Relaxed structures: V4AuAlB2

In V4AuAlB2, a fraction x of the Al atoms was replaced by Si. Every composition used one cell of 16 atoms with 2 of these sites, and the atoms and the lattice relaxed.

V4AuAlB2 (Amm2), relaxed in r2SCAN:
{"group": "Amm2", "cell": {"a": 13.313, "b": 2.961, "c": 5.131}, "sites": [["Al", "2b", 0.5, 0, "1/3"], ["Au", "2a", 0, 0, 0.9999], ["B", "4c", 0.2529, 0, 0.6667], ["V", "4c", 0.1662, 0, 0.3335], ["V", "4c", 0.3408, 0, 0.9999]]}

V4AuAlB2 (Amm2), relaxed in PBEsol:
{"group": "Amm2", "cell": {"a": 13.251, "b": 2.943, "c": 5.101}, "sites": [["Al", "2b", 0.5, 0, 0.3331], ["Au", "2a", 0, 0, 0.0001], ["B", "4c", 0.2528, 0, 0.6667], ["V", "4c", 0.1656, 0, 0.3335], ["V", "4c", 0.3406, 0, 0.9999]]}

V4AuAlB2 (Amm2), relaxed in r2SCAN+D3(BJ):
{"group": "Amm2", "cell": {"a": 13.242, "b": 2.943, "c": 5.101}, "sites": [["Al", "2b", 0.5, 0, 0.3332], ["Au", "2a", 0, 0, 0], ["B", "4c", 0.253, 0, 0.6667], ["V", "4c", 0.1659, 0, 0.3335], ["V", "4c", 0.3413, 0, 0.9999]]}

V4AuAlB2 (Amm2), relaxed in HSE06:
{"group": "Amm2", "cell": {"a": 13.263, "b": 2.941, "c": 5.1}, "sites": [["Al", "2b", 0.5, 0, 0.3331], ["Au", "2a", 0, 0, 0.0001], ["B", "4c", 0.2541, 0, 0.6667], ["V", "4c", 0.1677, 0, 0.3337], ["V", "4c", 0.3417, 0, 0.9997]]}

V8Au2AlSiB4 (Imm2), relaxed in PBEsol:
{"group": "Imm2", "cell": {"a": 2.944, "b": 26.053, "c": 5.092}, "sites": [["Al", "2a", 0, 0, 0.6608], ["Au", "4d", 0, 0.2503, 0.0002], ["B", "4d", 0, 0.1223, 0.3321], ["B", "4d", 0, 0.3788, 0.3342], ["Si", "2b", 0, 0.5, 0.6731], ["V", "4d", 0, 0.0757, 0.0037], ["V", "4d", 0, 0.1659, 0.6683], ["V", "4d", 0, 0.3337, 0.6652], ["V", "4d", 0, 0.4226, 0.996]]}

V8Au2AlSiB4 (Imm2), relaxed in r2SCAN+D3(BJ):
{"group": "Imm2", "cell": {"a": 2.946, "b": 26.013, "c": 5.093}, "sites": [["Al", "2a", 0, 0, 0.6602], ["Au", "4d", 0, 0.2503, 0.0005], ["B", "4d", 0, 0.1222, 0.332], ["B", "4d", 0, 0.3789, 0.3344], ["Si", "2b", 0, 0.5, 0.6731], ["V", "4d", 0, 0.0753, 0.0034], ["V", "4d", 0, 0.1658, 0.6685], ["V", "4d", 0, 0.3338, 0.6652], ["V", "4d", 0, 0.4229, 0.9961]]}

V8Au2AlSiB4 (Imm2), relaxed in HSE06:
{"group": "Imm2", "cell": {"a": 2.948, "b": 26.01, "c": 5.09}, "sites": [["Al", "2a", 0, 0, 0.3398], ["Au", "4d", 0, 0.2503, 0.9991], ["B", "4d", 0, 0.1217, 0.668], ["B", "4d", 0, 0.3794, 0.6657], ["Si", "2b", 0, 0.5, 0.3274], ["V", "4d", 0, 0.075, 0.9967], ["V", "4d", 0, 0.165, 0.3313], ["V", "4d", 0, 0.3346, 0.3348], ["V", "4d", 0, 0.4232, 0.0041]]}

V4AuSiB2 (Amm2), relaxed in r2SCAN:
{"group": "Amm2", "cell": {"a": 12.786, "b": 2.976, "c": 5.153}, "sites": [["Au", "2a", 0, 0, 0.9999], ["B", "4c", 0.2603, 0, 0.3333], ["Si", "2b", 0.5, 0, 0.6667], ["V", "4c", 0.1706, 0, 0.6666], ["V", "4c", 0.3536, 0, 0.0001]]}

V4AuSiB2 (Amm2), relaxed in PBEsol:
{"group": "Amm2", "cell": {"a": 12.783, "b": 2.948, "c": 5.11}, "sites": [["Au", "2a", 0, 0, 0], ["B", "4c", 0.26, 0, 0.6667], ["Si", "2b", 0.5, 0, 0.3332], ["V", "4c", 0.1699, 0, 0.3335], ["V", "4c", 0.3528, 0, 0.9999]]}

V4AuSiB2 (started in Amm2), relaxed in r2SCAN+D3(BJ):
{"group": "P-6m2", "cell": {"a": 2.956, "c": 12.733}, "sites": [["Au", "1a", 0, 0, 0], ["B", "2i", "2/3", "1/3", 0.2603], ["Si", "1d", "1/3", "2/3", 0.5], ["V", "2g", 0, 0, 0.3538], ["V", "2h", "1/3", "2/3", 0.1701]]}

V4AuSiB2 (Amm2), relaxed in HSE06:
{"group": "Amm2", "cell": {"a": 12.69, "b": 2.966, "c": 5.12}, "sites": [["Au", "2a", 0, 0, 0.0007], ["B", "4c", 0.2616, 0, 0.3332], ["Si", "2b", 0.5, 0, 0.666], ["V", "4c", 0.1719, 0, 0.667], ["V", "4c", 0.3553, 0, 0.9998]]}
